Relaxed structures from a DFT study of these cases:
- Mo(C6H6)2 adsorbed on a full inhibitor layer of acetic acid (bound by AcOH → C2H3O2* + ½ H2; 7.4 per nm²) on bare W(110)
- the reaction [C2H3O2]* + Mo(C6H6)2 → [C2H3O2]Mo(C6H6)* + C6H6 at a full inhibitor layer of acetic acid (bound by AcOH → C2H3O2* + ½ H2; 7.4 per nm²) on bare W(110)
- the reaction Mo(C6H6)2 → C12H11Mo* + H* (by C-H scission) at a full inhibitor layer of acetic acid (bound by AcOH → C2H3O2* + ½ H2; 7.4 per nm²) on bare W(110)
- the reaction Mo(C6H6)2 → Mo(C6H6)* + C6H6* at a full inhibitor layer of acetic acid (bound by AcOH → C2H3O2* + ½ H2; 7.4 per nm²) on bare W(110)
- Mo(C6H6)2 adsorbed on a full inhibitor layer of acetic acid (bound by AcOH → C2H3O2* + ½ H2; 7.4 per nm²), less one molecule per cell, on bare W(110)
- the reaction [C2H3O2]* + Mo(C6H6)2 → [C2H3O2]Mo(C6H6)* + C6H6 at a full inhibitor layer of acetic acid (bound by AcOH → C2H3O2* + ½ H2; 7.4 per nm²), less one molecule per cell, on bare W(110)
- the reaction Mo(C6H6)2 → C12H11Mo* + H* (by C-H scission) at a full inhibitor layer of acetic acid (bound by AcOH → C2H3O2* + ½ H2; 7.4 per nm²), less one molecule per cell, on bare W(110)
- the reaction Mo(C6H6)2 → Mo(C6H6)* + C6H6* at a full inhibitor layer of acetic acid (bound by AcOH → C2H3O2* + ½ H2; 7.4 per nm²), less one molecule per cell, on bare W(110)

They can include metastable forms and reference structures, such as a clean host or a free molecule. Learned potentials proposed many of the starting structures, and made any amorphous part.

A slab (C34H45MoO22W84), relaxed in r2SCAN+rVV10 with the first 42 atoms held:
186
Lattice="12.9382 0 0 -5.9863 11.47 0 0 0 30" pbc="T T F"
W 3.862 0.273 6
W 11.586 0.819 6
W 6.373 1.365 6
W 1.159 1.912 6
W 8.883 2.458 6
W 3.669 3.004 6
W -1.545 3.55 6
W 6.179 4.096 6
W 0.965 4.643 6
W 8.69 5.189 6
W 3.476 5.735 6
W -1.738 6.281 6
W 5.986 6.827 6
W 0.772 7.374 6
W 8.497 7.92 6
W 3.283 8.466 6
W -1.931 9.012 6
W 5.793 9.558 6
W 0.579 10.104 6
W -4.635 10.651 6
W 3.09 11.197 6
W 0 0 8.235
W 7.724 0.546 8.235
W 2.51 1.092 8.235
W 10.235 1.639 8.235
W 5.021 2.185 8.235
W -0.193 2.731 8.235
W 7.531 3.277 8.235
W 2.317 3.823 8.235
W 10.042 4.37 8.235
W 4.828 4.916 8.235
W -0.386 5.462 8.235
W 7.338 6.008 8.235
W 2.124 6.554 8.235
W -3.09 7.101 8.235
W 4.635 7.647 8.235
W -0.579 8.193 8.235
W 7.145 8.739 8.235
W 1.931 9.285 8.235
W -3.283 9.832 8.235
W 4.441 10.378 8.235
W -0.772 10.924 8.235
W -1.553 3.553 10.45
W -1.928 9.011 10.449
W 3.857 0.275 10.465
W 11.586 0.814 10.456
W 6.369 1.365 10.48
W 1.159 1.917 10.459
W 8.881 2.456 10.458
W 3.673 3.013 10.47
W 6.171 4.092 10.478
W 0.974 4.641 10.464
W 8.68 5.192 10.458
W 3.483 5.731 10.471
W -1.729 6.286 10.455
W 5.977 6.824 10.474
W 0.777 7.37 10.477
W 8.501 7.92 10.455
W 3.282 8.463 10.467
W 5.796 9.563 10.472
W 0.578 10.106 10.46
W -4.628 10.652 10.459
W 3.089 11.195 10.453
W -0.215 2.735 12.631
W 10.038 4.368 12.638
W 12.924 0.024 12.658
W 7.728 0.524 12.677
W 2.528 1.08 12.668
W 10.194 1.659 12.66
W 5.023 2.181 12.691
W 7.512 3.269 12.67
W 2.294 3.831 12.691
W -0.398 5.474 12.655
W 7.361 5.981 12.659
W 2.142 6.544 12.683
W -3.094 7.12 12.653
W 4.667 7.655 12.675
W -0.58 8.186 12.681
W 7.155 8.763 12.652
W 1.97 9.259 12.66
W -3.29 9.827 12.678
W 4.44 10.405 12.674
W -0.754 10.889 12.654
W 4.812 4.929 12.784
O 12.709 0.015 14.723
O 2.523 0.823 14.746
O 10.148 1.944 14.734
O -0.122 2.842 14.701
O 7.33 3.119 14.74
O 1.952 3.633 14.736
O 9.978 4.162 14.711
O -0.429 5.681 14.725
O 7.652 6.069 14.705
O -3.262 6.982 14.708
O 6.97 8.691 14.718
O 2.055 9.021 14.73
O -3.273 10.071 14.739
O 4.647 10.677 14.743
O -0.544 10.896 14.719
O 7.509 0.26 14.756
O 5.281 2.247 14.774
O 4.834 4.998 14.756
O 2.252 6.805 14.774
O -0.618 7.902 14.76
O 4.91 7.857 14.762
C 10.006 3.054 15.322
C 0.91 3.223 15.324
C 8.658 6.525 15.315
C -0.584 6.777 15.339
C 2.268 7.937 15.346
C 5.933 8.318 15.349
C -3.345 11.18 15.34
C 0.529 11.188 15.325
C 5.64 11.21 15.322
C 6.328 2.656 15.362
C 4.855 5.077 16.056
H 3.563 3.429 16.427
H 2.797 4.994 16.486
O 5.754 5.603 16.698
C 11.528 0.114 16.762
H 11.651 1.192 16.825
C 9.843 3.088 16.809
C 0.869 3.166 16.82
C 3.697 4.453 16.77
C 8.677 6.561 16.807
C -0.714 6.705 16.828
C 2.564 8.011 16.812
C 5.929 8.479 16.835
C 0.601 10.825 16.773
C -3.299 11.183 16.835
C 6.422 2.57 16.854
H 0.395 9.757 16.85
H 2.974 8.991 17.043
H 7.253 1.914 17.114
H -0.089 2.775 17.148
H 9.017 3.753 17.054
H -1.434 5.927 17.078
H 3.268 7.23 17.092
H 8.905 7.58 17.126
H 5.091 9.104 17.133
H 3.295 0.55 17.183
H 9.654 2.095 17.207
H 1.669 2.523 17.189
H 1.02 4.157 17.246
H 9.482 5.923 17.167
H 7.726 6.227 17.207
H -1.031 7.659 17.243
H 6.861 8.935 17.159
H -2.897 10.24 17.202
H 1.584 11.048 17.181
H -4.313 11.319 17.222
H 4.578 11.304 17.183
H 5.498 2.185 17.278
H 10.749 3.495 17.268
H 6.627 3.56 17.262
H 0.241 6.405 17.263
H 5.804 7.504 17.3
H 6.343 11.128 17.341
H -0.172 11.349 17.336
H 1.651 7.885 17.397
H 3.863 4.501 17.846
H 1.983 9.991 19.395
H 8.046 1.022 19.497
C 8.952 0.444 19.649
C 2.922 10.497 19.591
H 4.066 8.658 19.77
C 4.101 9.741 19.807
C 10.176 1.103 19.927
H 10.206 2.185 19.987
C 11.354 0.347 20.148
C 5.323 10.401 20.087
H 6.222 9.822 20.265
H 12.286 0.851 20.374
Mo 3.777 11.096 21.608
H 0.964 11.25 22.82
H 2.016 8.987 22.976
C 2.614 9.875 23.142
C 2.017 11.157 23.054
H 8.332 1.829 23.192
C 8.787 0.849 23.266
C 3.993 9.755 23.44
H 4.45 8.775 23.501
C 10.166 0.728 23.564
C 4.777 10.917 23.65
H 10.766 1.617 23.717
H 5.833 10.825 23.871

A slab (C34H45MoO22W84), relaxed in r2SCAN+rVV10 with the first 42 atoms held:
186
Lattice="12.9382 0 0 -5.9863 11.47 0 0 0 30" pbc="T T F"
W 3.862 0.273 6
W 11.586 0.819 6
W 6.373 1.365 6
W 1.159 1.912 6
W 8.883 2.458 6
W 3.669 3.004 6
W -1.545 3.55 6
W 6.179 4.096 6
W 0.965 4.643 6
W 8.69 5.189 6
W 3.476 5.735 6
W -1.738 6.281 6
W 5.986 6.827 6
W 0.772 7.374 6
W 8.497 7.92 6
W 3.283 8.466 6
W -1.931 9.012 6
W 5.793 9.558 6
W 0.579 10.104 6
W -4.635 10.651 6
W 3.09 11.197 6
W 0 0 8.235
W 7.724 0.546 8.235
W 2.51 1.092 8.235
W 10.235 1.639 8.235
W 5.021 2.185 8.235
W -0.193 2.731 8.235
W 7.531 3.277 8.235
W 2.317 3.823 8.235
W 10.042 4.37 8.235
W 4.828 4.916 8.235
W -0.386 5.462 8.235
W 7.338 6.008 8.235
W 2.124 6.554 8.235
W -3.09 7.101 8.235
W 4.635 7.647 8.235
W -0.579 8.193 8.235
W 7.145 8.739 8.235
W 1.931 9.285 8.235
W -3.283 9.832 8.235
W 4.441 10.378 8.235
W -0.772 10.924 8.235
W -1.554 3.553 10.45
W -1.928 9.011 10.449
W 3.856 0.275 10.465
W 11.586 0.814 10.456
W 6.369 1.365 10.48
W 1.159 1.917 10.459
W 8.881 2.456 10.458
W 3.673 3.013 10.47
W 6.171 4.092 10.478
W 0.974 4.64 10.464
W 8.68 5.192 10.458
W 3.483 5.731 10.471
W -1.729 6.285 10.455
W 5.977 6.824 10.474
W 0.777 7.37 10.477
W 8.5 7.92 10.455
W 3.282 8.463 10.467
W 5.796 9.563 10.472
W 0.578 10.106 10.46
W -4.628 10.652 10.459
W 3.089 11.195 10.453
W -0.215 2.735 12.631
W 10.038 4.368 12.639
W 12.924 0.024 12.658
W 7.728 0.523 12.677
W 2.527 1.08 12.668
W 10.194 1.659 12.66
W 5.023 2.181 12.691
W 7.512 3.269 12.67
W 2.294 3.831 12.691
W -0.398 5.474 12.655
W 7.361 5.981 12.659
W 2.142 6.544 12.682
W -3.094 7.12 12.653
W 4.667 7.655 12.675
W -0.58 8.186 12.681
W 7.155 8.763 12.652
W 1.97 9.259 12.661
W -3.29 9.827 12.678
W 4.44 10.405 12.674
W -0.754 10.889 12.654
W 4.812 4.929 12.784
O 12.71 0.015 14.723
O 2.524 0.823 14.747
O 10.148 1.944 14.735
O -0.123 2.843 14.701
O 7.33 3.119 14.74
O 1.95 3.635 14.737
O 9.978 4.162 14.712
O -0.429 5.681 14.725
O 7.651 6.069 14.705
O -3.264 6.982 14.708
O 6.969 8.691 14.718
O 2.055 9.02 14.731
O -3.273 10.071 14.739
O 4.648 10.678 14.744
O -0.544 10.896 14.719
O 7.51 0.259 14.756
O 5.281 2.246 14.774
O 4.834 4.998 14.756
O 2.252 6.804 14.774
O -0.618 7.902 14.76
O 4.909 7.857 14.762
C 10.005 3.055 15.322
C 0.909 3.226 15.324
C 8.657 6.526 15.315
C -0.585 6.777 15.339
C 2.268 7.935 15.346
C 5.932 8.319 15.349
C -3.344 11.18 15.341
C 0.529 11.188 15.325
C 5.641 11.212 15.323
C 6.328 2.655 15.362
C 4.855 5.074 16.056
H 3.563 3.423 16.419
H 2.801 4.989 16.496
O 5.751 5.608 16.698
C 11.53 0.118 16.762
H 11.659 1.196 16.824
C 9.841 3.089 16.809
C 0.866 3.169 16.821
C 3.701 4.443 16.77
C 8.675 6.563 16.807
C -0.716 6.705 16.827
C 2.562 8.008 16.813
C 5.926 8.481 16.834
C 0.602 10.826 16.774
C -3.297 11.181 16.836
C 6.422 2.57 16.854
H 0.4 9.757 16.851
H 2.97 8.988 17.046
H 7.253 1.915 17.114
H -0.1 2.798 17.149
H 9.01 3.748 17.053
H -1.448 5.938 17.076
H 3.268 7.227 17.091
H 8.918 7.578 17.127
H 5.09 9.112 17.129
H 3.289 0.553 17.184
H 9.659 2.095 17.209
H 1.652 2.508 17.188
H 1.04 4.155 17.248
H 9.47 5.911 17.168
H 7.719 6.242 17.206
H -1.021 7.663 17.243
H 6.859 8.934 17.16
H -2.887 10.242 17.201
H 1.584 11.051 17.181
H -4.312 11.308 17.223
H 4.579 11.313 17.183
H 5.498 2.183 17.278
H 10.743 3.503 17.268
H 6.624 3.56 17.262
H 0.234 6.391 17.263
H 5.795 7.508 17.301
H 6.343 11.129 17.342
H -0.173 11.348 17.337
H 1.649 7.878 17.397
H 3.873 4.481 17.845
H 2.012 9.991 19.373
H 8.075 1.02 19.508
C 2.949 10.494 19.584
C 8.978 0.44 19.661
H 4.095 8.654 19.733
C 4.128 9.735 19.792
C 10.202 1.096 19.952
H 10.233 2.177 20.018
C 5.35 10.392 20.085
C 11.379 0.337 20.165
H 6.25 9.811 20.248
H 12.313 0.839 20.391
Mo 3.799 11.064 21.609
H 1.243 9.867 22.788
H 7.359 0.888 22.95
C 2.182 10.345 23.042
C 8.242 0.287 23.134
H 3.29 8.481 23.166
C 3.342 9.56 23.256
C 9.474 0.913 23.441
H 9.534 1.994 23.493
C 4.574 10.187 23.566
C 10.633 0.128 23.657
H 5.465 9.587 23.711
H 11.58 0.608 23.876

A slab (C34H45MoO22W84), relaxed in r2SCAN+rVV10 with the first 42 atoms held:
186
Lattice="12.9382 0 0 -5.9863 11.47 0 0 0 30" pbc="T T F"
W 3.862 0.273 6
W 11.586 0.819 6
W 6.373 1.365 6
W 1.159 1.912 6
W 8.883 2.458 6
W 3.669 3.004 6
W -1.545 3.55 6
W 6.179 4.096 6
W 0.965 4.643 6
W 8.69 5.189 6
W 3.476 5.735 6
W -1.738 6.281 6
W 5.986 6.827 6
W 0.772 7.374 6
W 8.497 7.92 6
W 3.283 8.466 6
W -1.931 9.012 6
W 5.793 9.558 6
W 0.579 10.104 6
W -4.635 10.651 6
W 3.09 11.197 6
W 0 0 8.235
W 7.724 0.546 8.235
W 2.51 1.092 8.235
W 10.235 1.639 8.235
W 5.021 2.185 8.235
W -0.193 2.731 8.235
W 7.531 3.277 8.235
W 2.317 3.823 8.235
W 10.042 4.37 8.235
W 4.828 4.916 8.235
W -0.386 5.462 8.235
W 7.338 6.008 8.235
W 2.124 6.554 8.235
W -3.09 7.101 8.235
W 4.635 7.647 8.235
W -0.579 8.193 8.235
W 7.145 8.739 8.235
W 1.931 9.285 8.235
W -3.283 9.832 8.235
W 4.441 10.378 8.235
W -0.772 10.924 8.235
W -1.555 3.552 10.45
W -1.928 9.012 10.449
W 3.856 0.274 10.466
W 11.585 0.814 10.459
W 6.369 1.363 10.483
W 1.159 1.916 10.458
W 8.88 2.455 10.46
W 3.672 3.007 10.466
W 6.172 4.092 10.476
W 0.974 4.639 10.462
W 8.68 5.193 10.458
W 3.483 5.731 10.469
W -1.729 6.286 10.454
W 5.98 6.829 10.47
W 0.778 7.37 10.477
W 8.5 7.921 10.455
W 3.282 8.464 10.469
W 5.796 9.564 10.474
W 0.579 10.105 10.463
W -4.628 10.652 10.462
W 3.088 11.195 10.457
W -0.213 2.734 12.63
W 10.039 4.369 12.639
W -3.095 7.122 12.648
W 12.921 0.025 12.662
W 7.727 0.519 12.684
W 2.529 1.084 12.672
W 10.193 1.661 12.667
W 5.022 2.179 12.694
W 7.513 3.271 12.664
W 2.294 3.826 12.688
W 4.812 4.927 12.721
W -0.399 5.473 12.65
W 7.362 5.986 12.662
W 2.145 6.54 12.679
W 4.67 7.654 12.677
W -0.579 8.185 12.681
W 7.15 8.762 12.657
W 1.971 9.255 12.669
W -3.292 9.829 12.681
W 4.44 10.404 12.679
W -0.755 10.89 12.656
O 12.705 0.018 14.734
O 10.155 1.952 14.749
O -0.113 2.848 14.695
O 7.345 3.127 14.736
O 1.955 3.657 14.739
O 9.986 4.171 14.713
O -0.433 5.676 14.714
O 7.652 6.079 14.718
O -3.259 6.986 14.699
O 6.962 8.692 14.729
O 2.056 8.998 14.743
O -3.28 10.079 14.744
O -0.551 10.891 14.722
O 7.506 0.245 14.775
O 2.523 0.832 14.75
O 5.292 2.254 14.797
O 4.804 5.013 14.758
O 2.255 6.78 14.775
O 4.91 7.833 14.767
O -0.621 7.896 14.757
O 4.646 10.668 14.756
C 10.022 3.067 15.331
C 0.91 3.245 15.322
C 8.663 6.542 15.316
C -0.594 6.77 15.334
C -3.35 11.188 15.345
C 0.521 11.17 15.334
C 5.639 11.203 15.333
C 6.352 2.656 15.363
C 2.264 7.909 15.353
C 5.931 8.297 15.356
C 4.864 4.97 16.008
H 3.609 3.273 16.371
H 2.854 4.839 16.588
O 5.798 5.474 16.696
C 11.53 0.097 16.781
C 9.889 3.118 16.821
C 0.849 3.217 16.815
C 3.769 4.274 16.766
C 8.698 6.613 16.805
C -0.732 6.686 16.817
C 2.544 7.969 16.824
C 5.922 8.429 16.846
H 0.338 9.723 16.84
C 0.575 10.786 16.78
C -3.307 11.197 16.841
H 11.669 1.173 16.852
C 6.502 2.544 16.851
H 7.208 1.747 17.082
H -0.09 2.786 17.143
H 9.115 3.837 17.088
H -1.407 5.871 17.069
H 3.22 7.166 17.116
H 8.904 7.647 17.094
H 2.981 8.935 17.065
H 5.085 9.055 17.146
H 3.326 0.535 17.185
H 9.647 2.141 17.229
H 1.674 2.633 17.224
H 7.021 3.448 17.238
H 0.925 4.225 17.222
H 9.527 6.009 17.173
H 7.769 6.264 17.24
H -1.096 7.622 17.238
H 6.854 8.873 17.185
H -2.954 10.24 17.218
H 1.559 10.973 17.204
H 4.571 11.298 17.187
H -4.313 11.391 17.223
H 10.825 3.471 17.265
H 0.23 6.431 17.265
H 5.786 7.453 17.305
H -0.189 11.321 17.345
H 5.559 2.314 17.356
H 1.621 7.87 17.398
H 6.336 11.091 17.356
H 3.855 4.26 17.89
Mo 5.759 4.472 18.606
H 8.575 5.011 19.398
H 7.021 6.979 19.5
C 7.568 4.887 19.779
C 6.682 6.004 19.835
H 2.222 5.774 19.903
H 7.727 2.723 19.975
H 1.941 3.321 19.978
C 1.071 3.965 20.042
C 1.23 5.347 19.999
C 7.084 3.587 20.118
C 0.115 6.175 20.081
H 0.238 7.252 20.057
H -0.322 2.337 20.19
C -0.2 3.413 20.155
C -1.315 4.242 20.227
C -1.158 5.624 20.192
H 10.631 3.814 20.325
C 5.335 5.832 20.276
H -2.027 6.268 20.259
H 4.655 6.676 20.303
C 5.755 3.406 20.587
C 4.884 4.527 20.64
H 5.385 2.417 20.827
H 3.849 4.38 20.927

A slab (C28H39MoO22W84), relaxed in r2SCAN+rVV10 with the first 42 atoms held:
174
Lattice="12.9382 0 0 -5.9863 11.47 0 0 0 30" pbc="T T F"
W 3.862 0.273 6
W 11.586 0.819 6
W 6.373 1.365 6
W 1.159 1.912 6
W 8.883 2.458 6
W 3.669 3.004 6
W -1.545 3.55 6
W 6.179 4.096 6
W 0.965 4.643 6
W 8.69 5.189 6
W 3.476 5.735 6
W -1.738 6.281 6
W 5.986 6.827 6
W 0.772 7.374 6
W 8.497 7.92 6
W 3.283 8.466 6
W -1.931 9.012 6
W 5.793 9.558 6
W 0.579 10.104 6
W -4.635 10.651 6
W 3.09 11.197 6
W 0 0 8.235
W 7.724 0.546 8.235
W 2.51 1.092 8.235
W 10.235 1.639 8.235
W 5.021 2.185 8.235
W -0.193 2.731 8.235
W 7.531 3.277 8.235
W 2.317 3.823 8.235
W 10.042 4.37 8.235
W 4.828 4.916 8.235
W -0.386 5.462 8.235
W 7.338 6.008 8.235
W 2.124 6.554 8.235
W -3.09 7.101 8.235
W 4.635 7.647 8.235
W -0.579 8.193 8.235
W 7.145 8.739 8.235
W 1.931 9.285 8.235
W -3.283 9.832 8.235
W 4.441 10.378 8.235
W -0.772 10.924 8.235
W -1.928 9.011 10.449
W 3.856 0.274 10.466
W 11.586 0.815 10.459
W 6.37 1.364 10.482
W 1.159 1.917 10.461
W 8.881 2.456 10.461
W 3.672 3.01 10.467
W -1.553 3.552 10.452
W 6.172 4.09 10.476
W 0.974 4.639 10.463
W 8.681 5.191 10.457
W 3.481 5.731 10.467
W -1.729 6.286 10.454
W 5.979 6.826 10.468
W 0.777 7.37 10.478
W 8.498 7.922 10.458
W 3.282 8.466 10.465
W 5.797 9.564 10.476
W 0.578 10.107 10.461
W -4.629 10.651 10.462
W 3.09 11.197 10.456
W -0.206 2.735 12.639
W 10.038 4.368 12.639
W -3.088 7.123 12.645
W 12.925 0.022 12.658
W 7.727 0.526 12.684
W 2.531 1.08 12.672
W 10.197 1.661 12.667
W 5.021 2.18 12.693
W 7.511 3.27 12.674
W 2.3 3.828 12.691
W 4.815 4.926 12.738
W -0.398 5.47 12.651
W 7.361 5.988 12.651
W 2.138 6.545 12.681
W 4.659 7.653 12.66
W -0.58 8.184 12.684
W 7.144 8.761 12.667
W 1.968 9.264 12.657
W -3.294 9.824 12.68
W 4.441 10.408 12.68
W -0.755 10.891 12.653
O 12.721 0.02 14.727
O 10.16 1.951 14.747
O -0.086 2.851 14.712
O 1.992 3.641 14.749
O 9.978 4.169 14.716
O 4.824 4.993 14.742
O -0.425 5.666 14.716
O 7.668 6.084 14.689
O -3.239 6.985 14.707
O 4.856 7.823 14.748
O 2.037 9.037 14.726
O -3.278 10.064 14.741
O -0.553 10.9 14.716
O 7.499 0.265 14.77
O 2.529 0.817 14.75
O 5.27 2.261 14.777
O 7.322 3.13 14.75
O 2.227 6.821 14.778
O -0.612 7.888 14.772
O 6.916 8.678 14.774
O 4.657 10.682 14.767
C 10.014 3.063 15.331
C 0.946 3.236 15.333
C 8.68 6.522 15.298
C -0.572 6.758 15.34
C 2.224 7.953 15.348
C -3.342 11.173 15.343
C 0.513 11.195 15.331
C 5.655 11.222 15.331
C 6.318 2.664 15.369
C 5.862 8.29 15.357
C 4.88 5.126 16.003
H 2.804 5.168 16.378
O 5.918 5.541 16.578
H 3.576 3.636 16.69
C 11.566 0.146 16.773
H 11.752 1.216 16.821
C 9.86 3.105 16.819
C 0.912 3.177 16.83
C 3.694 4.714 16.806
C 8.691 6.54 16.787
C -0.676 6.657 16.83
C 2.449 8.045 16.827
C 5.745 8.461 16.84
C 0.555 10.837 16.782
C -3.29 11.17 16.838
C 6.404 2.563 16.86
H 0.3 9.781 16.86
H 2.953 8.982 17.048
H 5.07 9.288 17.049
H 7.216 1.884 17.119
H 9.008 3.734 17.069
H -1.371 5.856 17.077
H 8.186 7.452 17.147
H 3.303 0.536 17.189
H 9.708 2.11 17.228
H 1.627 2.43 17.178
H -0.083 2.906 17.17
H 8.223 5.625 17.191
H 0.292 6.367 17.242
H -3.236 6.599 17.173
H 3.031 7.201 17.19
H -2.886 10.227 17.2
H 1.538 11.021 17.21
H -4.301 11.302 17.231
H 4.6 11.396 17.192
H 5.469 2.192 17.276
H 6.636 3.536 17.295
H 10.748 3.555 17.27
H 1.196 4.133 17.265
H -0.999 7.597 17.273
H 5.207 7.615 17.317
H 6.698 8.702 17.314
H -0.203 11.394 17.332
H 1.497 8.058 17.358
H 6.359 11.121 17.353
H 3.833 4.979 17.853
Mo 6.557 6.392 18.393
H 5.231 4.051 19.614
H 7.736 3.972 19.7
C 5.79 4.954 19.833
C 7.215 4.908 19.869
H 9.033 6.101 20.013
H 4.017 6.23 19.978
C 5.099 6.189 20.017
C 7.95 6.118 20.069
C 5.859 7.382 20.223
C 7.279 7.349 20.292
H 5.345 8.336 20.281
H 7.843 8.261 20.44

A slab (C32H42MoO20W84), relaxed in r2SCAN+rVV10 with the first 42 atoms held:
179
Lattice="12.9382 0 0 -5.9863 11.47 0 0 0 30" pbc="T T F"
W 3.862 0.273 6
W 11.586 0.819 6
W 6.373 1.365 6
W 1.159 1.912 6
W 8.883 2.458 6
W 3.669 3.004 6
W -1.545 3.55 6
W 6.179 4.096 6
W 0.965 4.643 6
W 8.69 5.189 6
W 3.476 5.735 6
W -1.738 6.281 6
W 5.986 6.827 6
W 0.772 7.374 6
W 8.497 7.92 6
W 3.283 8.466 6
W -1.931 9.012 6
W 5.793 9.558 6
W 0.579 10.104 6
W -4.635 10.651 6
W 3.09 11.197 6
W 0 0 8.235
W 7.724 0.546 8.235
W 2.51 1.092 8.235
W 10.235 1.639 8.235
W 5.021 2.185 8.235
W -0.193 2.731 8.235
W 7.531 3.277 8.235
W 2.317 3.823 8.235
W 10.042 4.37 8.235
W 4.828 4.916 8.235
W -0.386 5.462 8.235
W 7.338 6.008 8.235
W 2.124 6.554 8.235
W -3.09 7.101 8.235
W 4.635 7.647 8.235
W -0.579 8.193 8.235
W 7.145 8.739 8.235
W 1.931 9.285 8.235
W -3.283 9.832 8.235
W 4.441 10.378 8.235
W -0.772 10.924 8.235
W 3.858 0.274 10.469
W 11.591 0.816 10.47
W 6.375 1.364 10.484
W 1.156 1.919 10.472
W 8.887 2.456 10.467
W 3.67 3.005 10.459
W -1.552 3.548 10.467
W 6.179 4.088 10.468
W 0.967 4.639 10.467
W 8.683 5.189 10.462
W 3.477 5.734 10.468
W -1.736 6.283 10.463
W 5.973 6.812 10.451
W 0.772 7.37 10.479
W 8.495 7.922 10.457
W 3.278 8.465 10.464
W -1.929 9.014 10.452
W 5.798 9.562 10.463
W 0.578 10.109 10.465
W -4.62 10.671 10.454
W 3.093 11.194 10.458
W 7.154 8.749 12.536
W 12.93 -0.001 12.68
W 7.736 0.534 12.686
W 2.528 1.08 12.679
W 10.219 1.647 12.677
W 5.012 2.199 12.687
W -0.18 2.725 12.678
W 7.511 3.292 12.674
W 2.316 3.836 12.688
W 10.035 4.36 12.67
W 4.811 4.935 12.68
W -0.414 5.467 12.664
W 7.345 6.013 12.658
W 2.116 6.551 12.673
W -3.109 7.114 12.654
W 4.676 7.653 12.663
W -0.591 8.191 12.68
W 1.957 9.268 12.666
W -3.293 9.83 12.683
W 4.449 10.368 12.684
W -0.756 10.901 12.662
O 7.298 3.227 14.747
O -0.469 5.681 14.731
O -3.294 7.008 14.733
O 1.97 9.032 14.739
O -0.554 10.965 14.727
O 7.498 0.336 14.775
O 2.52 0.82 14.759
O 10.245 1.9 14.751
O 5.232 2.385 14.77
O 0.038 2.859 14.76
O 2.1 3.713 14.754
O 9.997 4.117 14.757
O 4.884 5.227 14.751
O 7.533 6.299 14.76
O 2.139 6.809 14.768
O 4.794 7.459 14.767
O -0.662 7.902 14.758
O -3.293 10.064 14.759
O 4.626 10.506 14.755
O 6.725 11.264 14.779
C 8.577 6.72 15.342
C -0.648 6.777 15.339
C 0.497 11.309 15.343
C 6.247 2.865 15.354
C 10.109 3.007 15.35
C 1.075 3.282 15.353
C 4.882 6.339 15.353
C 2.095 7.934 15.351
C 5.656 10.909 15.362
C -3.353 11.178 15.355
C 6.239 3.008 16.844
C 10.09 2.975 16.846
C 1.078 3.267 16.85
C 5.011 6.309 16.845
C -0.856 6.705 16.816
C 8.524 6.946 16.823
C 2.206 7.994 16.843
C 0.493 11.096 16.825
C -3.306 11.169 16.85
C 5.626 10.917 16.86
H -1.664 6.001 17.019
H 0.129 10.088 17.024
H 6.664 3.975 17.11
H 5.997 5.923 17.097
H 7.656 7.563 17.06
H 3.02 8.674 17.103
H 12.219 0.265 17.247
H 3.032 0.659 17.225
H 9.385 2.213 17.182
H 0.851 2.258 17.201
H 11.082 2.693 17.206
H 5.229 2.914 17.237
H 2.047 3.583 17.231
H 0.297 3.935 17.218
H -3.51 7.44 17.165
H -1.1 7.68 17.231
H 6.041 9.975 17.232
H -2.66 10.359 17.188
H -4.314 10.988 17.235
H 4.599 11.007 17.209
H 1.487 11.234 17.246
H 5.773 0.315 17.291
H 6.88 2.244 17.287
H 9.818 3.947 17.254
H 4.272 5.625 17.265
H 8.405 5.993 17.346
H 0.041 6.318 17.303
H 2.385 7.009 17.264
H 4.895 7.303 17.269
H 1.289 8.404 17.267
H -1.392 10.549 19.402
H -3.468 9.156 19.468
C -1.326 9.488 19.616
C -2.503 8.699 19.655
C -0.065 8.894 19.872
H 0.833 9.501 19.855
H -3.32 6.716 19.996
C -2.418 7.316 19.953
C -1.158 6.723 20.212
C 0.018 7.511 20.171
H 0.981 7.06 20.38
H -1.096 5.668 20.452
Mo -1.431 8.47 21.648
H -2.88 10.923 22.78
C -2.34 10.022 23.044
H -4.115 8.772 23.096
H -0.397 10.99 23.058
C -3.04 8.803 23.223
C -0.933 10.06 23.202
C -0.226 8.879 23.539
C -2.333 7.623 23.56
H -2.867 6.69 23.691
C -0.926 7.661 23.719
H 0.851 8.907 23.654
H -0.385 6.758 23.972
